Relaxed surfaces of Sc3C2 (Fddd)

Miller indices refer to the conventional cell with roughly a = 6.6 Å, b = 9.4 Å, c = 19.8 Å. A slab's termination, or an adsorbate's site, needn't be the most stable one. Unless it was free, the lattice is the bulk crystal's, which may come from another functional.

A (010) slab (24 C and 36 Sc atoms, net moment 10.4 μB), relaxed in PBEsol:
60
Lattice="6.6365 0 0 -3.3182 9.926 0 0 0 26.8761" pbc="T T F"
Sc 5.648 0.979 7.459
Sc -0.671 3.984 7.459
C 0.814 5.761 7.613
C 0.845 9.128 7.613
Sc 2.588 0.94 7.689
C 0.779 2.391 7.693
C 4.199 2.572 7.693
Sc 2.39 4.023 7.689
Sc -0.625 7.413 7.667
Sc 2.284 7.476 7.667
Sc 0.914 5.856 9.814
Sc 0.746 9.033 9.814
C 2.496 0.799 9.919
Sc 0.965 2.47 9.928
Sc 4.012 2.493 9.928
C 2.482 4.164 9.919
C -0.83 7.397 9.888
C 2.489 7.492 9.888
Sc 4.064 5.873 10.028
Sc -2.404 9.016 10.028
Sc 2.403 0.922 12.141
Sc 2.574 4.041 12.141
C 4.157 5.765 12.247
C -2.498 9.124 12.247
C 4.149 2.422 12.289
C 0.829 2.541 12.289
Sc -0.972 7.448 12.258
Sc 2.631 7.441 12.258
Sc 5.893 0.923 12.399
Sc -0.915 4.04 12.399
Sc 4.233 5.886 14.477
Sc -2.574 9.003 14.477
C 5.816 0.802 14.629
Sc 0.687 2.485 14.619
Sc 4.29 2.478 14.619
C -0.839 4.161 14.629
C 2.489 7.385 14.588
C -0.83 7.504 14.588
Sc 0.744 5.885 14.735
Sc 0.915 9.004 14.735
Sc 5.723 0.91 16.848
Sc -0.745 4.053 16.848
Sc -0.694 7.433 16.948
Sc 2.353 7.456 16.948
C 0.829 2.434 16.988
C 4.148 2.529 16.988
C 0.836 5.762 16.957
C 0.823 9.126 16.957
Sc 2.573 0.893 17.062
Sc 2.405 4.07 17.062
Sc 1.034 2.45 19.209
Sc 3.943 2.513 19.209
Sc 0.929 5.903 19.187
C -0.88 7.354 19.183
C 2.54 7.535 19.183
Sc 0.73 8.986 19.187
C 2.474 0.798 19.263
C 2.504 4.165 19.263
Sc 3.989 5.942 19.417
Sc -2.33 8.946 19.417

A (103) slab (40 C and 60 Sc atoms, net moment 17.7 μB), relaxed in PBEsol:
100
Lattice="9.3859 0 0 0 14.0578 0 0 0 24.5301" pbc="T T F"
Sc 8.253 1.32 7.465
Sc 0.991 3.5 7.461
Sc 5.826 8.349 7.465
Sc 3.702 10.529 7.461
C 5.947 1.114 7.631
C 8.132 8.143 7.631
Sc 3.539 1.014 7.661
C 1.156 1.22 7.664
Sc 6.04 3.297 7.684
C 8.225 3.491 7.683
C 1.204 5.77 7.668
Sc 8.352 5.843 7.703
Sc 3.375 6.011 7.689
Sc 1.154 8.043 7.661
C 3.537 8.249 7.664
Sc 8.038 10.326 7.684
C 5.854 10.52 7.683
C 3.489 12.798 7.668
Sc 5.727 12.872 7.703
Sc 1.318 13.039 7.689
Sc 5.759 1.122 9.817
Sc 8.319 8.15 9.817
Sc 1.301 1.06 9.912
C 3.527 1.174 9.931
C 5.872 3.483 9.889
C 3.542 5.82 9.87
Sc 1.168 5.93 9.858
Sc 3.392 8.089 9.912
C 1.166 8.203 9.931
C 8.207 10.512 9.889
C 1.151 12.849 9.87
Sc 3.525 12.959 9.858
Sc 3.641 3.502 10.033
Sc 8.116 3.622 9.952
Sc 5.88 5.751 10.013
C 8.221 5.862 9.978
Sc 1.052 10.531 10.033
Sc 5.963 10.651 9.952
Sc 8.198 12.78 10.013
C 5.858 12.891 9.978
Sc 3.645 5.84 12.118
Sc 1.048 12.869 12.118
C 8.205 3.442 12.248
Sc 5.866 3.596 12.154
C 5.874 10.471 12.248
Sc 8.212 10.625 12.154
C 1.174 1.137 12.255
Sc 3.397 1.284 12.263
C 3.512 3.546 12.283
Sc 8.09 5.704 12.267
C 5.867 5.851 12.275
C 3.519 8.166 12.255
Sc 1.296 8.313 12.263
C 1.181 10.575 12.283
Sc 5.989 12.733 12.267
C 8.212 12.88 12.275
Sc 8.338 1.148 12.412
Sc 1.173 3.393 12.376
Sc 5.741 8.177 12.412
Sc 3.52 10.421 12.376
Sc 1.187 1.237 14.517
Sc 8.334 3.486 14.497
Sc 3.506 8.266 14.517
Sc 5.745 10.515 14.497
C 3.528 1.126 14.552
Sc 3.423 3.366 14.578
C 1.179 3.505 14.641
C 8.22 5.814 14.599
Sc 5.994 5.928 14.618
C 1.165 8.155 14.552
Sc 1.27 10.395 14.578
C 3.514 10.534 14.641
C 5.859 12.843 14.599
Sc 8.085 12.957 14.618
Sc 5.861 1.058 14.672
C 8.235 1.168 14.66
Sc 1.066 5.867 14.713
Sc 8.218 8.087 14.672
C 5.844 8.197 14.66
Sc 3.626 12.896 14.713
Sc 8.068 0.978 16.841
Sc 3.659 1.145 16.827
C 3.532 3.497 16.848
Sc 1.347 3.691 16.846
Sc 6.011 8.007 16.841
Sc 1.034 8.174 16.827
C 1.161 10.526 16.848
Sc 3.346 10.72 16.846
C 5.897 1.219 16.862
C 5.849 5.768 16.866
C 1.254 5.874 16.899
Sc 8.232 5.974 16.869
C 8.182 8.248 16.862
C 8.229 12.797 16.866
C 3.439 12.903 16.899
Sc 5.847 13.003 16.869
Sc 5.684 3.488 17.069
Sc 3.56 5.668 17.065
Sc 8.395 10.517 17.069
Sc 1.133 12.697 17.065

A (001) slab (16 C and 24 Sc atoms, net moment 4.4 μB), relaxed in PBEsol:
40
Lattice="5.7476 0 0 -1.9161 5.4188 0 0 0 33.1521" pbc="T T F"
Sc 3.178 2.838 7.647
C 1.437 4.064 7.627
Sc -0.305 5.29 7.647
C 2.395 1.355 9.036
C -1.437 4.064 9.059
Sc 0.537 2.825 9.192
Sc 2.336 5.303 9.192
Sc 1.573 0.014 10.718
Sc 3.216 2.696 10.718
C 1.437 4.064 10.821
C 2.395 1.355 12.375
Sc 4.175 0.006 12.54
Sc 0.615 2.704 12.54
C -0.479 1.355 14.045
Sc 1.52 0.112 14.1
Sc 3.269 2.598 14.1
C 1.437 4.064 14.153
Sc 4.263 0.139 15.658
Sc 0.527 2.571 15.658
C 2.395 1.355 15.764
C -0.479 1.355 17.388
Sc 1.389 0.139 17.494
Sc 3.4 2.571 17.494
C -1.437 4.064 18.999
Sc 4.394 0.112 19.052
C 2.395 1.355 19.107
Sc 0.396 2.598 19.052
Sc 1.301 0.006 20.612
Sc 3.489 2.704 20.612
C -0.479 1.355 20.777
C -1.437 4.064 22.331
Sc 4.447 0.014 22.434
Sc 0.342 2.696 22.434
Sc 3.411 2.825 23.96
Sc -0.538 5.303 23.96
C -0.479 1.355 24.116
C 1.437 4.064 24.093
Sc 0.305 2.838 25.505
C -1.437 4.064 25.525
Sc 2.569 5.29 25.505

A (115) slab (32 C and 48 Sc atoms, net moment 4.9 μB), relaxed in PBEsol:
80
Lattice="5.7476 0 0 1.9166 16.7942 0 0 0 27.4291" pbc="T T F"
Sc 5.017 4.287 7.693
Sc 4.005 1.248 7.793
Sc 4.159 11.741 8.164
Sc 5.156 14.819 8.201
C 3.331 3.178 8.304
Sc 3.092 8.211 8.369
C 2.45 0.071 8.574
C 3.462 13.622 8.815
Sc 1.46 2.137 8.99
Sc 2.317 5.195 8.973
C 2.745 10.302 9.071
C 1.418 7.331 9.301
C 4.151 9.887 9.28
Sc 2.509 15.673 9.405
C 6.166 4.139 9.471
Sc 1.64 12.636 9.639
Sc 6.387 9.378 9.739
C 6.283 14.617 10.026
Sc 5.305 6.159 10.173
Sc 4.302 3.183 10.445
Sc 5.258 16.587 10.681
Sc 4.257 13.653 10.921
C 3.319 5.17 10.959
Sc 3.247 10.411 11.32
Sc 2.201 7.158 11.385
C 3.376 15.633 11.458
Sc 1.332 4.125 11.671
C 2.407 12.488 11.704
C 1.402 9.28 11.913
Sc 0.452 0.852 12.12
Sc 7.251 14.579 12.106
C 6.19 6.13 12.243
C 5.264 2.948 12.483
Sc 6.304 11.266 12.591
C 6.239 16.571 12.767
Sc 5.408 8.254 12.863
Sc 4.438 4.987 12.984
C 4.31 10.228 13.281
Sc 3.435 1.781 13.377
Sc 4.358 15.659 13.572
Sc 3.306 12.178 13.857
C 1.437 0.816 14.149
Sc 2.312 9.263 14.053
Sc 1.309 6.056 14.445
Sc 0.339 2.789 14.566
C 1.424 11.266 14.662
Sc 7.107 16.571 14.838
C 6.231 8.096 14.946
C 5.304 4.913 15.186
Sc 5.296 10.191 15.31
Sc 6.16 13.259 15.323
C 4.345 1.763 15.517
C 5.256 15.349 15.725
Sc 4.415 6.918 15.758
Sc 3.547 3.885 16.044
C 4.288 12.205 15.971
Sc 2.5 0.632 16.109
C 2.429 5.873 16.47
Sc 3.407 14.185 16.508
Sc 2.406 11.251 16.748
Sc 1.445 7.86 16.984
Sc 6.189 4.885 17.256
C 7.128 13.22 17.403
Sc 5.107 1.665 17.691
Sc 6.023 15.201 17.79
C 5.328 6.904 17.958
Sc 5.155 12.164 18.024
C 1.597 1.156 18.149
C 4.329 3.712 18.128
C 3.002 0.741 18.358
Sc 4.287 8.907 18.439
Sc 3.43 5.848 18.456
C 4.202 14.216 18.614
C 3.297 10.972 18.855
Sc 2.655 2.832 19.06
C 2.417 7.866 19.125
Sc 2.507 13.019 19.228
Sc 3.504 16.097 19.265
Sc 1.742 9.795 19.636
Sc 6.477 6.757 19.736
